Relaxed crystal structures

Eu2BrClF2 (P4mm), relaxed in r2SCAN:
{"group": "P4mm", "cell": {"a": 4.128, "c": 7.233}, "sites": [["Eu", "1a", 0, 0, 0], ["Eu", "1b", 0.5, 0.5, 0.3914], ["Br", "1a", 0, 0, 0.5593], ["Cl", "1b", 0.5, 0.5, 0.8568], ["F", "2c", 0.5, 0, 0.1981]]}

La2O2ICl (P4mm), relaxed in r2SCAN:
{"group": "P4mm", "cell": {"a": 4.128, "c": 8.192}, "sites": [["La", "1a", 0, 0, 0], ["La", "1b", 0.5, 0.5, 0.2939], ["I", "1a", 0, 0, 0.531], ["Cl", "1b", 0.5, 0.5, 0.8435], ["O", "2c", 0.5, 0, 0.1519]]}

Th2N2ICl (P4mm), relaxed in r2SCAN:
{"group": "P4mm", "cell": {"a": 4.081, "c": 8.401}, "sites": [["Th", "1a", 0, 0, 0], ["Th", "1b", 0.5, 0.5, 0.2745], ["I", "1a", 0, 0, 0.5161], ["Cl", "1b", 0.5, 0.5, 0.8249], ["N", "2c", 0.5, 0, 0.1395]]}

Th2N2BrCl (P4mm), relaxed in r2SCAN:
{"group": "P4mm", "cell": {"a": 4.088, "c": 7.412}, "sites": [["Th", "1a", 0, 0, 0], ["Th", "1b", 0.5, 0.5, 0.3112], ["Br", "1a", 0, 0, 0.5371], ["Cl", "1b", 0.5, 0.5, 0.8007], ["N", "2c", 0.5, 0, 0.1572]]}

CeThN2BrCl (P4mm), relaxed in r2SCAN:
{"group": "P4mm", "cell": {"a": 4.019, "c": 7.476}, "sites": [["Th", "1a", 0, 0, 0], ["Ce", "1b", 0.5, 0.5, 0.307], ["Br", "1a", 0, 0, 0.5345], ["Cl", "1b", 0.5, 0.5, 0.8102], ["N", "2c", 0.5, 0, 0.161]]}

CeThN2BrCl (P4mm), relaxed in r2SCAN:
{"group": "P4mm", "cell": {"a": 4.029, "c": 7.398}, "sites": [["Ce", "1a", 0, 0, 0], ["Th", "1b", 0.5, 0.5, 0.3097], ["Br", "1a", 0, 0, 0.5304], ["Cl", "1b", 0.5, 0.5, 0.7985], ["N", "2c", 0.5, 0, 0.1507]]}

Ce2N2BrCl (P4mm), relaxed in r2SCAN:
{"group": "P4mm", "cell": {"a": 3.929, "c": 7.711}, "sites": [["Ce", "1a", 0, 0, 0], ["Ce", "1b", 0.5, 0.5, 0.2986], ["Br", "1a", 0, 0, 0.5165], ["Cl", "1b", 0.5, 0.5, 0.8122], ["N", "2c", 0.5, 0, 0.151]]}

Ce2N2BrCl (P4mm), relaxed in HSE06:
{"group": "P4mm", "cell": {"a": 3.873, "c": 8.551}, "sites": [["Ce", "1a", 0, 0, 0], ["Ce", "1b", 0.5, 0.5, 0.2652], ["Br", "1a", 0, 0, 0.4673], ["Cl", "1b", 0.5, 0.5, 0.8208], ["N", "2c", 0.5, 0, 0.1331]]}

U2N2BrCl (P4mm), relaxed in r2SCAN:
{"group": "P4mm", "cell": {"a": 3.955, "c": 7.419}, "sites": [["U", "1a", 0, 0, 0], ["U", "1b", 0.5, 0.5, 0.309], ["Br", "1a", 0, 0, 0.529], ["Cl", "1b", 0.5, 0.5, 0.8091], ["N", "2c", 0.5, 0, 0.1567]]}

Pa2C2BrCl (P4mm), relaxed in r2SCAN:
{"group": "P4mm", "cell": {"a": 3.951, "c": 7.656}, "sites": [["Pa", "1a", 0, 0, 0], ["Pa", "1b", 0.5, 0.5, 0.3008], ["Br", "1a", 0, 0, 0.5239], ["Cl", "1b", 0.5, 0.5, 0.8027], ["C", "2c", 0.5, 0, 0.1516]]}

Pa2C2BrCl (P4mm), relaxed in BEEF-vdW:
{"group": "P4mm", "cell": {"a": 3.932, "c": 8.558}, "sites": [["Pa", "1a", 0, 0, 0], ["Pa", "1b", 0.5, 0.5, 0.2736], ["Br", "1a", 0, 0, 0.4809], ["Cl", "1b", 0.5, 0.5, 0.8144], ["C", "2c", 0.5, 0, 0.1373]]}
